Relaxed structures: Fm-3m Pd(111) on Pm-3m Pd3Sn(111)

4 cells of Pd(111) on 1 of Pd3Sn(111), with [1-10] along [10-1]; the film is strained by +2.5% and +2.5% in the plane and −2.1% along its normal. The learned potential PET-MAD placed the film on the substrate, for up to three pairs of terminations. DFT then relaxed up to 6 Å on each side of the interface, with the rest of the substrate held and the rest of the film rigid, and the same atoms of each slab alone.

The interface (39 Pd and 5 Sn atoms), relaxed in r2SCAN+rVV10:
44
Lattice="5.647 0 0 -2.8235 4.8905 0 0 0 35.84" pbc="T T F"
Sn -0.003 3.262 6.741
Pd 1.412 0.815 6.831
Pd 4.245 0.813 6.838
Pd 2.825 3.265 6.831
Pd 1.4 2.45 9.081
Pd -1.41 2.452 9.085
Sn -2.82 4.889 9.062
Pd -0.001 4.886 9.086
Pd 0 1.63 11.367
Sn 2.824 1.63 11.367
Pd -1.412 4.075 11.367
Pd 1.412 4.075 11.367
Pd 1.41 0.81 13.65
Pd 4.24 0.812 13.652
Sn -0.003 3.26 13.665
Pd 2.824 3.264 13.652
Pd 2.822 0.001 15.917
Pd 1.402 2.445 15.916
Pd 4.229 2.439 15.918
Sn 2.822 4.886 15.967
Pd -0.009 1.628 18.165
Pd 2.816 1.628 18.16
Pd -1.412 4.069 18.166
Pd 1.403 4.074 18.165
Pd 1.4 0.813 20.374
Pd 4.22 0.814 20.375
Pd -0.01 3.256 20.377
Pd 2.811 3.257 20.374
Pd 1.404 2.438 22.564
Pd 4.227 2.437 22.566
Pd -0.008 4.883 22.566
Pd 2.815 4.883 22.554
Pd 0 1.616 24.74
Pd 2.823 1.616 24.74
Pd -1.412 4.061 24.74
Pd 1.412 4.061 24.74
Pd 1.412 0.8 26.913
Pd 4.236 0.8 26.913
Pd 0 3.245 26.913
Pd 2.824 3.245 26.913
Pd 1.414 2.432 29.112
Pd 4.238 2.432 29.112
Pd 0.002 4.877 29.112
Pd 2.826 4.877 29.112

The slab of Pm-3m Pd3Sn(111) alone (15 Pd and 5 Sn atoms), relaxed in r2SCAN+rVV10:
20
Lattice="5.647 0 0 -2.8235 4.8905 0 0 0 22.4" pbc="T T F"
Sn -0.003 3.262 6.574
Pd 1.412 0.815 6.664
Pd 4.245 0.813 6.671
Pd 2.825 3.265 6.664
Pd 1.4 2.45 8.914
Pd -1.41 2.452 8.918
Sn -2.82 4.889 8.896
Pd -0.001 4.886 8.919
Pd 0 1.63 11.201
Sn 2.824 1.63 11.201
Pd -1.412 4.075 11.201
Pd 1.412 4.075 11.201
Pd 1.412 0.813 13.484
Pd 4.234 0.816 13.483
Sn 0 3.26 13.501
Pd 2.826 3.261 13.484
Pd 2.82 0.001 15.743
Pd 1.411 2.446 15.744
Pd 4.232 2.447 15.743
Sn 5.639 0.005 15.772

The strained slab of Fm-3m Pd(111) alone (24 Pd atoms), relaxed in r2SCAN+rVV10:
24
Lattice="5.647 0 0 -2.8235 4.8905 0 0 0 24" pbc="T T F"
Pd -0.013 1.625 6.544
Pd 2.81 1.625 6.543
Pd -1.422 4.069 6.544
Pd 1.4 4.066 6.543
Pd 1.397 0.808 8.743
Pd 4.221 0.808 8.743
Pd -0.016 3.253 8.745
Pd 2.808 3.252 8.743
Pd 1.396 2.435 10.912
Pd 4.218 2.434 10.912
Pd -0.015 4.881 10.912
Pd 2.808 4.879 10.911
Pd -0.015 1.617 13.085
Pd 2.808 1.617 13.085
Pd -1.427 4.062 13.085
Pd 1.397 4.062 13.085
Pd 1.397 0.8 15.258
Pd 4.221 0.8 15.258
Pd -0.014 3.246 15.258
Pd 2.809 3.246 15.258
Pd 1.399 2.433 17.457
Pd 4.223 2.433 17.457
Pd -0.012 4.878 17.457
Pd 2.811 4.878 17.457
